Relaxed structures: Sr0.5Pb0.5HfO3/BaSn0.5Ge0.5O3 on PbHf0.25Sn0.75O3(001)

Each layer is strained to the substrate's lattice, and an alloy is one ordered cell. In a superlattice, the layers' middles were held while the interfaces relaxed.

Bulk Sr0.5Pb0.5HfO3, strained in its (001) plane, started from a⁻a⁻c⁺ tilts (Sr0.5Pb0.5HfO3), relaxed in r2SCAN:
{"group": "P2_1/m", "cell": {"a": 5.773, "b": 8.222, "c": 5.773, "beta": 90.0}, "sites": [["Hf", "2a", 0, 0, 0], ["Hf", "2d", 0.5, 0, 0.5], ["O", "2e", 0.065, 0.75, 0.0133], ["O", "2e", 0.4354, 0.75, 0.5066], ["O", "4f", 0.22, 0.0391, 0.2802], ["O", "4f", 0.2877, 0.0292, 0.7873], ["Pb", "2e", 0.0056, 0.25, 0.5144], ["Sr", "2e", 0.4958, 0.25, 0.0227]]}

Bulk Sr0.5Pb0.5HfO3, strained in its (001) plane, started from a⁻a⁻c⁻ tilts (Sr0.5Pb0.5HfO3), relaxed in r2SCAN:
{"group": "P2/c", "cell": {"a": 5.773, "b": 5.773, "c": 8.267, "beta": 90.31}, "sites": [["Hf", "2a", 0, 0, 0], ["Hf", "2b", 0.5, 0.5, 0], ["O", "2e", 0, 0.0464, 0.75], ["O", "2f", 0.5, 0.4511, 0.75], ["O", "4g", 0.2037, 0.2967, 0.0197], ["O", "4g", 0.2907, 0.2094, 0.4778], ["Pb", "2f", 0.5, 0.0099, 0.75], ["Sr", "2e", 0, 0.4959, 0.75]]}

A superlattice of the two layers (11 Ba, 5 Ge, 13 Hf, 72 O, 6 Pb, 6 Sn and 7 Sr atoms), relaxed in r2SCAN:
120
Lattice="5.773 0 0 0 5.773 0 -0.0001 0 48.5502" pbc="T T T"
O 4.352 1.451 0.008
O 4.305 4.366 0.073
Ba 2.892 0.004 2.034
O 2.812 2.868 2.001
Ba 5.766 2.894 2.028
O 0.067 0.018 2.085
Ge 0.015 0.006 3.979
O 1.39 1.396 4.021
O 4.38 1.395 3.967
Sn 2.88 2.888 4.015
O 1.394 4.385 4.006
O 4.382 4.379 3.956
O 5.753 5.769 5.882
Ba 2.89 0.001 5.968
Ba 5.77 2.888 5.968
O 2.896 2.889 6.058
Sn 0 0 7.937
O 1.49 1.49 7.937
O 4.283 1.49 7.937
Ge 2.886 2.886 7.937
O 1.49 4.283 7.937
O 4.283 4.283 7.937
O 2.887 2.887 9.834
Ba 2.886 0 9.922
Ba 0 2.887 9.922
O 0 0 10.009
Ge 0 0 11.906
O 1.397 1.397 11.906
O 4.376 1.397 11.906
Sn 2.886 2.886 11.906
O 1.397 4.376 11.906
O 4.376 4.376 11.906
O 0 0 13.803
Ba 2.886 0 13.89
Ba 0 2.886 13.89
O 2.886 2.886 13.978
Sn 0 0.001 15.877
O 1.486 1.494 15.869
O 4.28 1.492 15.886
Ge 2.881 2.888 15.867
O 1.489 4.282 15.867
O 4.282 4.28 15.884
O 2.86 2.889 17.765
Ba 2.881 0.002 17.857
Ba 0 2.889 17.855
O 0.031 5.767 17.945
O 4.379 1.394 19.814
Sn 2.891 2.89 19.817
O 4.346 4.411 19.83
Ge 5.752 0.007 19.862
O 1.419 1.365 19.905
O 1.403 4.39 19.911
Sr 2.895 0.025 21.725
O 5.661 0.001 21.741
O 2.983 2.844 21.825
Ba 0.007 2.902 21.778
O 1.705 4.571 23.689
O 1.241 1.644 23.793
Hf 2.883 2.869 23.897
Hf 0.037 5.764 23.871
O 4.108 1.196 23.986
O 4.548 4.115 24.068
Pb 0.032 2.844 25.912
O 2.572 2.964 25.942
Sr 2.901 5.659 25.902
O 0.303 5.766 25.927
O 4.523 4.131 27.722
O 4.084 1.2 27.763
Hf 5.761 0.003 27.995
Hf 2.902 2.891 28.003
O 1.663 4.548 28.227
O 1.255 1.628 28.268
Sr 2.86 0.133 30.044
Pb 0.032 2.985 30.033
O 5.405 5.693 30.05
O 3.254 2.839 30.052
O 1.27 1.618 31.784
O 1.661 4.545 31.865
Hf 0 0 32.106
Hf 2.886 2.886 32.106
O 4.112 1.228 32.346
O 4.503 4.155 32.427
O 0.375 0.077 34.161
Pb 5.741 2.804 34.161
O 2.513 2.925 34.161
Sr 2.911 5.642 34.161
O 4.503 4.155 35.895
O 4.112 1.228 35.976
Hf 0 0 36.217
Hf 2.886 2.886 36.217
O 1.27 1.618 36.538
O 1.661 4.545 36.457
Sr 2.862 0.131 38.272
O 3.26 2.848 38.272
Pb 0.032 2.969 38.272
O 5.397 5.696 38.272
O 1.271 1.614 39.995
O 1.653 4.54 40.081
Hf 5.768 0.001 40.311
Hf 2.89 2.885 40.309
O 4.107 1.225 40.55
O 4.496 4.159 40.634
O 0.355 0.072 42.361
Pb 5.754 2.813 42.369
O 2.528 2.921 42.356
Sr 2.905 5.636 42.365
O 4.562 4.094 44.148
O 4.075 1.179 44.237
Hf 0.02 0.006 44.403
Hf 2.864 2.87 44.396
O 1.715 4.59 44.585
O 1.224 1.66 44.68
O 3.173 2.925 46.438
O 5.503 5.619 46.449
Sr 2.892 0.044 46.488
Pb 5.699 3.031 46.47
O 1.483 1.384 48.34
O 1.422 4.33 48.385
Sn 5.761 0.008 48.497
Hf 2.893 2.892 48.471
